Relaxed point defects in PtSnS (Pca21)

Each is one defect in a periodic cell, named by the atoms that it adds and removes. Nearby atoms may have rearranged, and its site needn't be the most stable one. Unless it was free, the lattice is the bulk crystal's, which may come from another functional.

Pt in place of one Sn atom (Pt17S16Sn15, charge -2, atomic moments summing to 1.7 μB), loosely relaxed in r2SCAN:
48
Lattice="-6.1653 -6.1738 6.144 6.1653 -6.1738 6.144 -6.1653 6.1738 6.144" pbc="T T T"
Pt -0.04 -1.456 3.065
Sn -3.838 -2.27 3.871
S 2.363 -5.373 5.394
S -0.662 -0.742 5.351
S -3.799 0.787 5.384
Pt -6.131 -4.772 6.128
Pt -2.879 -1.412 6.124
Pt 0.016 -4.706 6.16
Pt -6.128 1.436 6.152
Pt -5.373 -2.228 6.704
Sn -2.446 -3.87 6.837
Sn 0.716 -2.261 6.832
Sn -2.363 2.266 6.835
Sn -5.456 3.901 6.832
Sn 3.867 -3.875 6.856
S -5.445 -5.396 8.439
S -2.34 -0.77 8.448
S 3.786 -6.961 8.472
S -2.357 -6.95 8.467
S 0.712 -5.393 8.461
S -5.457 0.769 8.457
Pt -0.066 -7.633 9.238
Pt -3.139 -4.714 9.214
Pt 3.039 -4.713 9.215
Pt -0.057 -1.464 9.217
Pt -6.262 -1.45 9.186
Pt -3.141 1.457 9.217
Sn -3.85 -2.244 9.841
Sn -3.794 -8.43 9.925
Sn -6.869 -3.891 9.886
Sn -0.731 -3.919 9.924
Sn -6.894 2.264 9.92
S -3.804 -5.375 11.537
S -6.918 -0.757 11.544
S -0.737 -0.807 11.522
S -9.985 0.762 11.521
S -0.671 -7.045 11.623
Pt -3.031 -7.622 12.296
Pt -6.104 -4.692 12.278
Pt -9.202 -1.451 12.285
Pt -3.05 -1.448 12.262
Sn -2.374 -3.893 12.99
Sn -5.452 -2.233 12.99
S -2.373 -6.938 14.591
S -5.451 -5.383 14.593
Pt -3.154 -4.711 15.366
Sn -3.799 -8.431 16.047
Sn -6.892 -3.918 16.078

Pt in place of one Sn atom (Pt17S16Sn15, charge -4), loosely relaxed in r2SCAN:
48
Lattice="-6.1653 -6.1738 6.144 6.1653 -6.1738 6.144 -6.1653 6.1738 6.144" pbc="T T T"
Pt -0.057 -1.471 3.067
Sn -3.917 -2.298 3.997
S 2.359 -5.386 5.395
S -0.596 -0.723 5.353
S -3.79 0.841 5.382
Pt -6.154 -4.878 6.141
Pt -2.775 -1.269 6.106
Pt -6.138 1.447 6.144
Pt -0.075 -4.681 6.201
Pt -5.163 -2.412 6.468
Sn -2.645 -3.771 6.849
Sn 0.724 -2.275 6.837
Sn -5.46 3.88 6.843
Sn 3.883 -3.9 6.851
Sn -2.348 2.287 6.851
S -5.465 -5.429 8.44
S -5.464 0.752 8.446
S 3.755 -6.985 8.492
S -2.387 -6.934 8.469
S 0.694 -5.385 8.466
S -2.313 -0.744 8.461
Pt -6.212 -1.459 9.088
Pt -0.082 -7.617 9.23
Pt -3.138 -4.704 9.234
Pt 3.045 -4.703 9.216
Pt -0.042 -1.474 9.213
Pt -3.124 1.466 9.231
Sn -3.856 -2.231 9.81
Sn -3.796 -8.427 9.929
Sn -6.85 -3.859 9.858
Sn -0.741 -3.915 9.926
Sn -9.943 -2.249 9.91
Sn -6.914 2.254 9.94
S -0.768 -0.881 11.508
S -10.002 0.72 11.516
S -0.611 -7.028 11.623
S -3.794 -5.379 11.554
S -6.955 -0.715 11.6
Pt -3.062 -1.458 12.248
Pt -3.008 -7.638 12.299
Pt -6.097 -4.665 12.265
Pt -9.211 -1.454 12.31
Sn -2.377 -3.89 13.005
Sn -5.466 -2.204 12.992
S -2.343 -6.957 14.575
S -5.452 -5.366 14.599
Pt -3.164 -4.712 15.375
Sn -6.882 -3.905 16.124

Pt in place of one Sn atom (Pt17S16Sn15, charge +1, atomic moments summing to 0.8 μB), loosely relaxed in r2SCAN:
48
Lattice="-6.1653 -6.1738 6.144 6.1653 -6.1738 6.144 -6.1653 6.1738 6.144" pbc="T T T"
Pt -0.058 -1.467 3.099
Sn -3.776 -2.286 3.808
S 2.379 -5.396 5.397
S -0.756 -0.819 5.419
S -3.788 0.773 5.382
Pt 0.064 -4.762 6.144
Pt -6.077 -4.725 6.147
Pt -2.987 -1.469 6.179
Pt -6.098 1.446 6.168
Pt -5.494 -2.177 6.715
Sn -2.376 -3.936 6.859
Sn 3.829 -3.911 6.864
Sn 0.709 -2.3 6.866
Sn -2.361 2.245 6.854
Sn -5.428 3.928 6.859
S -2.326 -6.967 8.48
S 3.815 -6.958 8.479
S -5.416 -5.402 8.486
S 0.735 -5.422 8.469
S -2.334 -0.779 8.494
S -5.41 0.772 8.464
Pt -3.121 -4.738 9.237
Pt 3.046 -4.726 9.231
Pt -6.215 -1.471 9.22
Pt -0.041 -1.454 9.247
Pt -3.136 1.443 9.234
Pt -0.027 -7.651 9.257
Sn -3.794 -8.442 9.935
Sn -6.86 -3.943 9.936
Sn -0.706 -3.928 9.928
Sn -9.955 -2.272 9.924
Sn -3.789 -2.272 9.908
Sn -6.87 2.237 9.918
S -3.802 -5.403 11.54
S -6.87 -0.831 11.473
S -9.941 0.747 11.526
S -0.705 -7.002 11.617
S -0.687 -0.723 11.56
Pt -3.04 -7.634 12.317
Pt -6.102 -4.743 12.321
Pt -9.164 -1.464 12.298
Pt -3.02 -1.448 12.309
Sn -2.354 -3.918 12.992
Sn -5.417 -2.291 13.012
S -2.361 -6.947 14.616
S -5.424 -5.409 14.616
Pt -3.122 -4.738 15.369
Sn -6.884 -3.934 16.057

Pt in place of one Sn atom (Pt17S16Sn15, charge -1, atomic moments summing to 2.5 μB), relaxed in r2SCAN:
48
Lattice="-6.1653 -6.1738 6.144 6.1653 -6.1738 6.144 -6.1653 6.1738 6.144" pbc="T T T"
Pt -0.054 -1.451 3.074
Sn -3.818 -2.266 3.815
S 2.361 -5.382 5.388
S -0.714 -0.765 5.378
S -3.797 0.794 5.378
Pt -6.114 -4.765 6.129
Pt 0.028 -4.709 6.149
Pt -2.988 -1.414 6.134
Pt -6.115 1.444 6.151
Sn -2.422 -3.876 6.838
Sn 3.85 -3.893 6.849
Sn 0.715 -2.26 6.834
Pt -5.472 -2.238 6.753
Sn -2.361 2.269 6.843
Sn -5.452 3.914 6.838
S -2.355 -6.951 8.467
S 3.796 -6.955 8.456
S -5.443 -5.392 8.451
S 0.717 -5.395 8.454
S -2.349 -0.766 8.453
S -5.443 0.779 8.457
Pt -0.053 -7.632 9.226
Pt -3.136 -4.714 9.217
Pt 3.037 -4.711 9.214
Pt -0.053 -1.458 9.217
Pt -6.241 -1.433 9.223
Pt -3.138 1.46 9.221
Sn -3.798 -8.43 9.922
Sn -6.87 -3.892 9.898
Sn -0.722 -3.917 9.917
Sn -3.834 -2.249 9.858
Sn -6.887 2.262 9.912
S -3.802 -5.384 11.522
S -6.914 -0.76 11.536
S -0.73 -0.796 11.519
S -9.972 0.77 11.52
S -0.657 -7.021 11.599
Pt -3.024 -7.625 12.294
Pt -6.109 -4.704 12.284
Pt -3.04 -1.454 12.268
Pt -9.195 -1.45 12.292
Sn -2.368 -3.905 12.982
Sn -5.449 -2.245 12.981
S -2.367 -6.943 14.594
S -5.443 -5.384 14.594
Pt -3.141 -4.719 15.361
Sn -3.796 -8.429 16.052
Sn -6.886 -3.915 16.071

Pt in place of one Sn atom (Pt17S16Sn15, charge -3, atomic moments summing to 0.8 μB), relaxed in r2SCAN:
48
Lattice="-6.1653 -6.1738 6.144 6.1653 -6.1738 6.144 -6.1653 6.1738 6.144" pbc="T T T"
Pt -0.055 -1.466 3.065
Sn -3.914 -2.297 3.973
S 2.346 -5.385 5.394
S -0.604 -0.722 5.35
S -3.788 0.805 5.377
Pt -6.131 -4.789 6.118
Pt -2.754 -1.345 6.103
Pt -0.041 -4.692 6.192
Pt -6.136 1.437 6.154
Pt -5.189 -2.29 6.521
Sn 0.718 -2.27 6.847
Sn -2.357 2.27 6.839
Sn -5.463 3.892 6.84
Sn 3.857 -3.9 6.851
Sn -2.561 -3.822 6.858
S -5.456 -5.417 8.44
S -5.462 0.76 8.45
S 3.752 -6.989 8.495
S -2.39 -6.949 8.464
S 0.695 -5.386 8.47
S -2.314 -0.756 8.463
Pt -6.227 -1.459 9.118
Pt -0.086 -7.621 9.218
Pt -3.137 -4.712 9.236
Pt 3.042 -4.716 9.218
Pt -0.041 -1.456 9.23
Pt -3.138 1.454 9.223
Sn -3.854 -2.237 9.819
Sn -3.802 -8.436 9.927
Sn -6.858 -3.868 9.863
Sn -0.737 -3.91 9.932
Sn -9.942 -2.257 9.908
Sn -6.911 2.258 9.938
S -3.798 -5.382 11.547
S -0.748 -0.816 11.537
S -9.994 0.733 11.519
S -0.66 -7.047 11.601
S -6.949 -0.721 11.588
Pt -3.022 -7.638 12.298
Pt -6.097 -4.672 12.267
Pt -9.213 -1.459 12.307
Pt -3.057 -1.455 12.259
Sn -2.381 -3.894 13.006
Sn -5.466 -2.21 12.983
S -2.348 -6.958 14.575
S -5.449 -5.374 14.596
Pt -3.163 -4.716 15.38
Sn -6.899 -3.903 16.079

Sn in place of one Pt atom (Pt15S16Sn17, charge +2), loosely relaxed in r2SCAN:
48
Lattice="-6.1653 -6.1738 6.144 6.1653 -6.1738 6.144 -6.1653 6.1738 6.144" pbc="T T T"
Pt -0.05 -1.462 3.083
S 2.369 -5.393 5.399
S -0.738 -0.795 5.366
S -3.824 0.764 5.379
Sn -6.1 -4.833 6.085
Pt 0.073 -4.719 6.146
Pt -3.001 -1.441 6.116
Pt -6.104 1.44 6.159
Sn 0.704 -2.247 6.839
Sn -2.357 2.23 6.812
Sn -2.334 -3.899 6.869
Sn 3.657 -3.845 6.922
Sn -5.412 -1.85 6.905
Sn -5.405 3.862 6.885
S -2.342 -6.955 8.447
S 0.729 -5.379 8.448
S 3.821 -6.945 8.451
S -5.363 -5.427 8.525
S -2.36 -0.782 8.454
S -5.43 0.794 8.474
Pt -0.046 -7.594 9.15
Pt -3.122 -4.719 9.226
Pt 2.987 -4.733 9.243
Pt -0.06 -1.456 9.22
Pt -3.127 1.447 9.196
Pt -6.258 -1.442 9.28
Sn -3.789 -8.446 9.909
Sn 2.361 -8.429 9.877
Sn -6.911 -3.924 9.894
Sn -0.709 -3.927 9.925
Sn -3.81 -2.264 9.932
Sn -6.895 2.268 9.936
S -0.776 -6.936 11.465
S -3.803 -5.385 11.517
S -0.747 -0.895 11.494
S -6.885 -0.78 11.54
S -9.86 0.715 11.522
Pt -6.104 -4.74 12.249
Pt -3.051 -7.599 12.28
Pt -9.173 -1.476 12.302
Pt -3.019 -1.454 12.297
Sn -2.361 -3.922 12.996
Sn -5.43 -2.278 12.951
S -5.41 -5.445 14.52
S -2.371 -6.949 14.612
Pt -3.134 -4.729 15.374
Sn -6.857 -3.879 15.843
Sn -3.813 -8.439 16.074

Sn in place of one Pt atom (Pt15S16Sn17, charge +4), loosely relaxed in r2SCAN:
48
Lattice="-6.1653 -6.1738 6.144 6.1653 -6.1738 6.144 -6.1653 6.1738 6.144" pbc="T T T"
Pt -0.064 -1.459 3.079
S -3.807 0.764 5.337
S -0.739 -0.777 5.366
Pt -2.981 -1.429 6.114
Pt -6.104 1.43 6.147
Sn -5.963 -4.897 6.17
Pt 0.094 -4.724 6.153
Sn 0.675 -2.219 6.836
Sn -2.395 2.233 6.787
Sn -2.313 -3.879 6.889
Sn 3.449 -3.825 6.879
Sn -5.392 -1.842 6.905
Sn -5.411 3.844 6.885
S -2.343 -6.958 8.448
S 3.832 -6.957 8.443
S -2.36 -0.794 8.45
S -5.394 -5.425 8.543
S 0.734 -5.412 8.458
S -5.428 0.785 8.464
Pt -0.019 -7.596 9.195
Pt -3.123 -4.73 9.231
Pt 3.022 -4.75 9.231
Pt -0.061 -1.457 9.224
Pt -3.173 1.426 9.205
Pt -6.251 -1.444 9.286
Sn -3.814 -8.429 9.896
Sn 2.398 -8.434 9.887
Sn -6.912 -3.899 9.938
Sn -0.707 -3.929 9.926
Sn -3.801 -2.275 9.932
Sn -6.884 2.266 9.939
S -0.773 -6.921 11.469
S -3.81 -5.389 11.528
S -0.731 -0.895 11.499
S -6.877 -0.773 11.539
S -9.827 0.724 11.511
S -3.805 0.733 11.495
Pt -3.039 -7.578 12.264
Pt -6.104 -4.73 12.298
Pt -9.183 -1.471 12.303
Pt -3.004 -1.455 12.294
Sn -2.352 -3.92 12.997
Sn -5.418 -2.26 12.957
S -2.364 -6.944 14.605
S -5.4 -5.436 14.597
Pt -3.122 -4.732 15.37
Sn -6.959 -3.842 15.692
Sn -3.806 -8.437 16.07

Sn in place of one Pt atom (Pt15S16Sn17, charge +3, atomic moments summing to 0.7 μB), loosely relaxed in r2SCAN:
48
Lattice="-6.1653 -6.1738 6.144 6.1653 -6.1738 6.144 -6.1653 6.1738 6.144" pbc="T T T"
Pt -0.058 -1.46 3.082
S -0.737 -0.784 5.366
S -3.814 0.767 5.36
Sn -6.042 -4.871 6.131
Pt -2.989 -1.434 6.112
Pt 0.079 -4.724 6.15
Pt -6.104 1.435 6.152
Sn 0.692 -2.236 6.835
Sn -2.372 2.233 6.805
Sn -2.327 -3.888 6.88
Sn 3.572 -3.838 6.899
Sn -5.399 -1.834 6.904
Sn -5.409 3.853 6.885
S -2.343 -6.957 8.444
S 3.827 -6.953 8.444
S -2.359 -0.788 8.449
S -5.38 -5.425 8.533
S 0.734 -5.395 8.452
S -5.426 0.791 8.469
Pt -0.034 -7.594 9.175
Pt -3.123 -4.729 9.23
Pt 3.008 -4.744 9.239
Pt -0.059 -1.455 9.22
Pt -3.146 1.435 9.204
Pt -6.255 -1.443 9.281
Sn -3.802 -8.437 9.899
Sn 2.379 -8.431 9.878
Sn -6.91 -3.91 9.918
Sn -0.707 -3.928 9.923
Sn -3.804 -2.27 9.93
Sn -6.891 2.267 9.938
S -0.777 -6.926 11.467
S -3.807 -5.39 11.523
S -0.743 -0.899 11.494
S -6.883 -0.777 11.537
S -9.852 0.723 11.515
S -3.803 0.76 11.521
Pt -3.044 -7.592 12.27
Pt -6.104 -4.734 12.272
Pt -9.18 -1.471 12.3
Pt -3.015 -1.455 12.294
Sn -2.359 -3.921 12.996
Sn -5.427 -2.269 12.956
S -2.367 -6.947 14.607
S -5.406 -5.438 14.555
Pt -3.129 -4.732 15.371
Sn -6.903 -3.864 15.793
Sn -3.808 -8.439 16.069

Sn in place of one Pt atom (Pt15S16Sn17, charge +1, atomic moments summing to 0.7 μB), loosely relaxed in r2SCAN:
48
Lattice="-6.1653 -6.1738 6.144 6.1653 -6.1738 6.144 -6.1653 6.1738 6.144" pbc="T T T"
Pt -0.043 -1.463 3.084
S 2.344 -5.398 5.376
S -0.721 -0.785 5.365
S -3.824 0.765 5.394
Sn -6.104 -4.756 6.107
Pt -2.996 -1.43 6.128
Pt 0.059 -4.723 6.153
Pt -6.108 1.441 6.162
Sn 0.706 -2.251 6.838
Sn -2.354 2.237 6.804
Sn -2.339 -3.888 6.862
Sn 3.645 -3.877 6.902
Sn -5.401 -2.023 6.889
Sn -5.411 3.872 6.873
S -2.356 -0.775 8.449
S -2.346 -6.949 8.451
S 3.819 -6.942 8.451
S -5.373 -5.439 8.534
S 0.725 -5.38 8.457
S -5.443 0.791 8.469
Pt -0.05 -7.603 9.157
Pt -3.124 -4.715 9.224
Pt 2.982 -4.727 9.247
Pt -0.057 -1.455 9.218
Pt -3.138 1.451 9.179
Pt -6.239 -1.433 9.252
Sn -3.787 -8.445 9.909
Sn 2.363 -8.421 9.892
Sn -6.908 -3.911 9.886
Sn -0.709 -3.919 9.931
Sn -3.804 -2.256 9.926
Sn -6.888 2.265 9.932
S -0.743 -6.949 11.498
S -3.795 -5.385 11.519
S -0.742 -0.89 11.502
S -6.889 -0.779 11.541
S -9.864 0.723 11.518
Pt -6.099 -4.731 12.244
Pt -3.045 -7.61 12.284
Pt -9.17 -1.47 12.296
Pt -3.024 -1.454 12.299
Sn -2.36 -3.916 12.996
Sn -5.434 -2.272 12.953
S -5.415 -5.427 14.527
S -2.364 -6.949 14.606
Pt -3.134 -4.722 15.372
Sn -6.876 -3.886 15.862
Sn -3.808 -8.433 16.066

Sn in place of one S atom (Pt16S15Sn17, charge -2), loosely relaxed in r2SCAN:
48
Lattice="-6.1653 -6.1738 6.144 6.1653 -6.1738 6.144 -6.1653 6.1738 6.144" pbc="T T T"
Pt -0.077 -1.569 3.086
S -0.71 -0.795 5.368
S -3.799 0.761 5.387
Pt -3.024 -1.478 6.131
Pt 0.058 -4.751 6.157
Pt -6.07 1.448 6.152
Sn 3.832 -3.943 6.833
Sn -5.449 -2.294 6.831
Sn 0.73 -2.279 6.828
Sn -2.357 2.263 6.819
Sn -2.35 -3.923 6.853
Sn -5.44 3.905 6.851
Sn -5.377 -5.443 8.399
S -2.348 -0.789 8.444
S 3.833 -7 8.456
S -2.315 -6.946 8.462
S 0.765 -5.402 8.457
S -5.438 0.755 8.456
Pt -0.039 -7.624 9.18
Pt -3.025 -4.715 9.241
Pt 3.004 -4.704 9.221
Pt -6.222 -1.445 9.213
Pt -0.004 -1.441 9.208
Pt -3.136 1.454 9.175
Sn 2.362 -8.467 9.894
Sn -3.807 -8.45 9.902
Sn -0.632 -3.896 9.928
Sn -9.947 -2.26 9.912
Sn -3.796 -2.285 9.888
Sn -6.902 2.182 9.935
Sn -6.937 -3.869 9.962
S -0.702 -6.959 11.517
S -3.787 -5.395 11.495
S -6.886 -0.774 11.534
S -0.708 -0.795 11.504
S -9.979 0.786 11.5
S -3.795 0.767 11.514
Pt 0.047 -10.892 12.173
Pt -3.012 -7.648 12.271
Pt -6.116 -4.707 12.304
Pt -9.194 -1.451 12.285
Pt -3.01 -1.477 12.268
Sn -2.343 -3.939 12.978
Sn -5.428 -2.264 12.967
S -2.357 -6.973 14.579
S -5.442 -5.395 14.557
Pt -3.146 -4.763 15.348
Sn -6.895 -3.891 15.987

Sn in place of one S atom (Pt16S15Sn17, charge -1, atomic moments summing to 0.7 μB), loosely relaxed in r2SCAN:
48
Lattice="-6.1653 -6.1738 6.144 6.1653 -6.1738 6.144 -6.1653 6.1738 6.144" pbc="T T T"
Pt -0.087 -1.55 3.092
S -3.811 -5.386 5.37
S -0.716 -0.8 5.369
S -3.803 0.762 5.386
Pt -3.02 -1.473 6.133
Pt 0.065 -4.751 6.157
Pt -6.066 1.44 6.155
Sn 3.817 -3.936 6.826
Sn -5.444 -2.285 6.818
Sn 0.731 -2.277 6.827
Sn -2.363 2.255 6.826
Sn -5.44 3.897 6.845
Sn -2.339 -3.914 6.855
Sn -5.339 -5.447 8.385
S 0.767 -5.411 8.447
S -2.344 -0.788 8.443
S -2.318 -6.956 8.466
S 3.829 -6.986 8.455
S -5.439 0.739 8.464
Pt -0.038 -7.629 9.185
Pt -3.017 -4.714 9.24
Pt 2.999 -4.708 9.219
Pt -6.212 -1.462 9.206
Pt -0.015 -1.439 9.204
Pt -3.146 1.446 9.186
Sn -3.81 -8.453 9.91
Sn 2.37 -8.464 9.899
Sn -0.629 -3.895 9.93
Sn -3.783 -2.284 9.891
Sn -6.903 2.171 9.929
Sn -6.981 -3.851 9.989
S -0.706 -6.958 11.515
S -3.783 -5.393 11.499
S -6.882 -0.784 11.533
S -0.711 -0.789 11.502
S -3.799 0.764 11.512
Pt 0.038 -10.885 12.175
Pt -3.014 -7.642 12.273
Pt -6.112 -4.715 12.296
Pt -9.188 -1.452 12.288
Pt -3.01 -1.47 12.272
Sn -2.335 -3.93 12.968
Sn -5.425 -2.267 12.971
S -2.353 -6.972 14.58
S -5.435 -5.395 14.553
Pt -3.147 -4.759 15.339
Sn -6.9 -3.895 15.969
Sn -3.794 -8.423 16.055

Sn in place of one S atom (Pt16S15Sn17, charge +1, atomic moments summing to 2.2 μB), loosely relaxed in r2SCAN:
48
Lattice="-6.1653 -6.1738 6.144 6.1653 -6.1738 6.144 -6.1653 6.1738 6.144" pbc="T T T"
Pt -0.12 -1.542 3.108
S -3.817 -5.382 5.396
S 2.355 -5.407 5.381
S -0.736 -0.794 5.374
S -3.807 0.771 5.388
Pt -3.028 -1.457 6.146
Pt 0.07 -4.736 6.169
Pt -6.088 1.444 6.155
Sn 3.807 -3.921 6.825
Sn -5.456 -2.259 6.821
Sn 0.725 -2.256 6.824
Sn -2.383 2.264 6.843
Sn -5.455 3.903 6.846
Sn -2.331 -3.895 6.871
Sn -5.363 -5.431 8.413
S -2.353 -0.775 8.441
S -5.428 0.77 8.448
S -2.361 -6.952 8.466
S 3.81 -6.968 8.453
S 0.752 -5.393 8.455
Pt -0.049 -7.605 9.211
Pt 3.005 -4.711 9.22
Pt -6.22 -1.421 9.212
Pt -0.041 -1.416 9.196
Pt -3.156 1.443 9.209
Pt -3.021 -4.704 9.276
Sn -3.826 -8.453 9.927
Sn 2.361 -8.445 9.918
Sn -0.597 -3.865 9.93
Sn -3.788 -2.253 9.905
Sn -6.91 2.143 9.943
Sn -7.005 -3.784 10.035
S -0.726 -6.945 11.523
S -3.803 -5.401 11.524
S -6.894 -0.776 11.546
S -0.726 -0.773 11.504
Pt 0.042 -10.888 12.178
Pt -3.024 -7.628 12.282
Pt -6.113 -4.705 12.313
Pt -3.016 -1.452 12.283
Pt -9.202 -1.443 12.292
Sn -2.35 -3.914 12.974
Sn -5.428 -2.246 12.994
S -2.359 -6.945 14.581
S -5.433 -5.383 14.578
Pt -3.162 -4.736 15.349
Sn -3.798 -8.4 16.046
Sn -6.929 -3.869 15.962

S in place of one Pt atom (Pt15S17Sn16, charge +2), relaxed in r2SCAN:
48
Lattice="-6.1653 -6.1738 6.144 6.1653 -6.1738 6.144 -6.1653 6.1738 6.144" pbc="T T T"
Pt -0.032 -1.442 3.097
S -0.749 -0.791 5.394
S -3.794 0.768 5.362
Pt 0.07 -4.742 6.148
Pt -3.007 -1.478 6.13
Pt -6.061 1.459 6.155
Sn -2.37 -3.961 6.838
Sn 0.686 -2.254 6.843
Sn -2.368 2.248 6.803
Sn 3.596 -3.87 6.864
Sn -5.427 -2.077 6.861
Sn -5.411 3.936 6.851
S 0.747 -5.409 8.443
S -2.373 -0.781 8.444
S 3.843 -6.952 8.456
S -2.323 -6.947 8.459
S -5.433 0.782 8.453
S -5.342 -5.448 8.583
Pt -0.018 -7.609 9.197
Pt 3.031 -4.737 9.231
Pt -6.236 -1.472 9.248
Pt -0.063 -1.436 9.242
Pt -9.268 1.431 9.236
Pt -3.157 1.443 9.188
Pt -3.12 -4.736 9.252
Sn 2.397 -8.453 9.895
Sn -3.797 -8.425 9.902
Sn -6.854 -3.961 9.896
Sn -0.686 -3.955 9.931
Sn -9.959 -2.262 9.927
Sn -3.799 -2.278 9.909
Sn -6.866 2.265 9.929
S -0.786 -0.969 11.45
S -0.733 -6.929 11.512
S -6.861 -0.795 11.534
S -9.854 0.714 11.481
S -3.812 0.765 11.509
S -3.786 -5.395 11.56
S -0.262 -10.505 12.139
Pt -3.044 -7.595 12.285
Pt -6.11 -4.742 12.313
Pt -9.146 -1.445 12.284
Pt -2.988 -1.446 12.278
Sn -2.318 -3.925 12.994
Sn -5.42 -2.279 12.972
S -2.352 -6.968 14.609
S -5.418 -5.423 14.62
Sn -6.942 -3.866 15.879

S in place of one Pt atom (Pt15S17Sn16, charge +4), relaxed in r2SCAN:
48
Lattice="-6.1653 -6.1738 6.144 6.1653 -6.1738 6.144 -6.1653 6.1738 6.144" pbc="T T T"
Pt -0.054 -1.427 3.105
S -3.812 0.768 5.346
S -0.756 -0.773 5.391
Pt -3 -1.445 6.134
Pt 0.088 -4.738 6.161
Pt -6.058 1.432 6.17
Sn 0.707 -2.237 6.83
Sn -2.367 2.236 6.797
Sn -2.334 -3.917 6.873
Sn 3.623 -3.876 6.86
Sn -5.426 -2.067 6.869
Sn -5.407 3.9 6.884
S 3.847 -6.963 8.444
S 0.736 -5.406 8.441
S -2.383 -0.764 8.439
S -2.329 -6.94 8.454
S -5.456 0.779 8.462
S -5.328 -5.455 8.58
Pt -0.035 -7.6 9.19
Pt 3.022 -4.752 9.222
Pt -3.179 1.445 9.186
Pt -3.141 -4.721 9.258
Pt -6.258 -1.465 9.258
Pt -0.084 -1.399 9.253
Sn -3.789 -8.409 9.91
Sn 2.376 -8.426 9.898
Sn -6.86 -3.961 9.889
Sn -3.817 -2.261 9.915
Sn -6.875 2.256 9.948
Sn -0.701 -3.98 9.952
S -0.783 -1.052 11.438
S -0.739 -6.942 11.504
S -6.868 -0.789 11.529
S -9.734 0.72 11.461
S -3.814 0.76 11.497
S -3.784 -5.393 11.558
S -0.209 -10.549 12.12
Pt -3.028 -7.589 12.286
Pt -6.099 -4.739 12.3
Pt -9.156 -1.429 12.286
Pt -2.969 -1.436 12.285
Sn -2.323 -3.94 13.006
Sn -5.421 -2.274 12.973
S -2.372 -6.977 14.603
S -5.404 -5.433 14.573
Pt -3.147 -4.748 15.39
Sn -6.938 -3.876 15.874
Sn -3.804 -8.439 16.072

S in place of one Pt atom (Pt15S17Sn16, charge +3, atomic moments summing to 0.8 μB), relaxed in r2SCAN:
48
Lattice="-6.1653 -6.1738 6.144 6.1653 -6.1738 6.144 -6.1653 6.1738 6.144" pbc="T T T"
Pt -0.04 -1.434 3.106
S -0.754 -0.778 5.391
S -3.802 0.764 5.356
Pt -3.003 -1.463 6.132
Pt 0.078 -4.739 6.15
Pt -6.059 1.442 6.165
Sn 0.692 -2.244 6.835
Sn -2.368 2.239 6.8
Sn -2.351 -3.934 6.862
Sn 3.608 -3.873 6.861
Sn -5.427 -2.076 6.865
Sn -5.407 3.913 6.879
S 0.741 -5.404 8.441
S -2.377 -0.772 8.442
S 3.844 -6.957 8.45
S -2.328 -6.947 8.455
S -5.443 0.783 8.46
S -5.337 -5.447 8.577
Pt -0.028 -7.601 9.194
Pt 3.027 -4.746 9.229
Pt -0.073 -1.407 9.248
Pt -3.167 1.445 9.187
Pt -3.131 -4.73 9.258
Pt -6.246 -1.465 9.252
Sn -3.794 -8.417 9.908
Sn 2.387 -8.436 9.896
Sn -6.854 -3.959 9.889
Sn -0.693 -3.972 9.944
Sn -9.962 -2.264 9.928
Sn -3.808 -2.268 9.911
Sn -6.872 2.267 9.934
S -0.786 -1.033 11.44
S -0.738 -6.939 11.509
S -6.867 -0.792 11.529
S -9.787 0.716 11.473
S -3.811 0.761 11.5
S -3.785 -5.393 11.561
S -0.239 -10.529 12.121
Pt -3.038 -7.592 12.291
Pt -6.104 -4.736 12.302
Pt -9.156 -1.442 12.289
Pt -2.971 -1.443 12.281
Sn -2.321 -3.937 13.005
Sn -5.416 -2.271 12.969
S -2.362 -6.968 14.608
S -5.409 -5.428 14.586
Pt -3.13 -4.744 15.389
Sn -6.94 -3.872 15.871

S in place of one Pt atom (Pt15S17Sn16, charge +1, atomic moments summing to 0.8 μB), relaxed in r2SCAN:
48
Lattice="-6.1653 -6.1738 6.144 6.1653 -6.1738 6.144 -6.1653 6.1738 6.144" pbc="T T T"
S -2.317 -0.782 2.308
Pt -0.031 -1.448 3.095
S -0.748 -0.792 5.395
S -3.796 0.769 5.362
Pt 0.072 -4.748 6.143
Pt -3.007 -1.48 6.133
Pt -6.072 1.467 6.152
Sn -2.375 -3.971 6.833
Sn 0.678 -2.265 6.84
Sn -2.371 2.25 6.805
Sn -5.429 3.954 6.834
Sn 3.596 -3.856 6.864
Sn -5.433 -2.075 6.857
S 0.749 -5.412 8.447
S -2.362 -0.797 8.447
S -2.325 -6.954 8.453
S -5.424 0.782 8.452
S -5.347 -5.45 8.576
Pt -0.019 -7.612 9.198
Pt 3.04 -4.738 9.23
Pt -6.227 -1.474 9.245
Pt -0.053 -1.471 9.226
Pt -9.258 1.435 9.236
Pt -3.149 1.44 9.191
Pt -3.119 -4.742 9.251
Sn 2.4 -8.453 9.894
Sn -3.796 -8.427 9.899
Sn -6.844 -3.965 9.898
Sn -0.695 -3.944 9.922
Sn -9.956 -2.266 9.923
Sn -3.792 -2.286 9.919
Sn -6.86 2.263 9.925
S -0.737 -6.923 11.514
S -0.782 -0.944 11.451
S -6.861 -0.803 11.531
S -9.863 0.721 11.484
S -3.799 0.766 11.511
S -3.788 -5.389 11.563
S -0.256 -10.465 12.163
Pt -3.06 -7.595 12.283
Pt -6.112 -4.734 12.315
Pt -9.152 -1.453 12.28
Pt -3.003 -1.468 12.286
Sn -2.328 -3.92 13.002
Sn -5.419 -2.279 12.974
S -2.355 -6.96 14.605
S -5.421 -5.417 14.635
Sn -6.934 -3.863 15.891
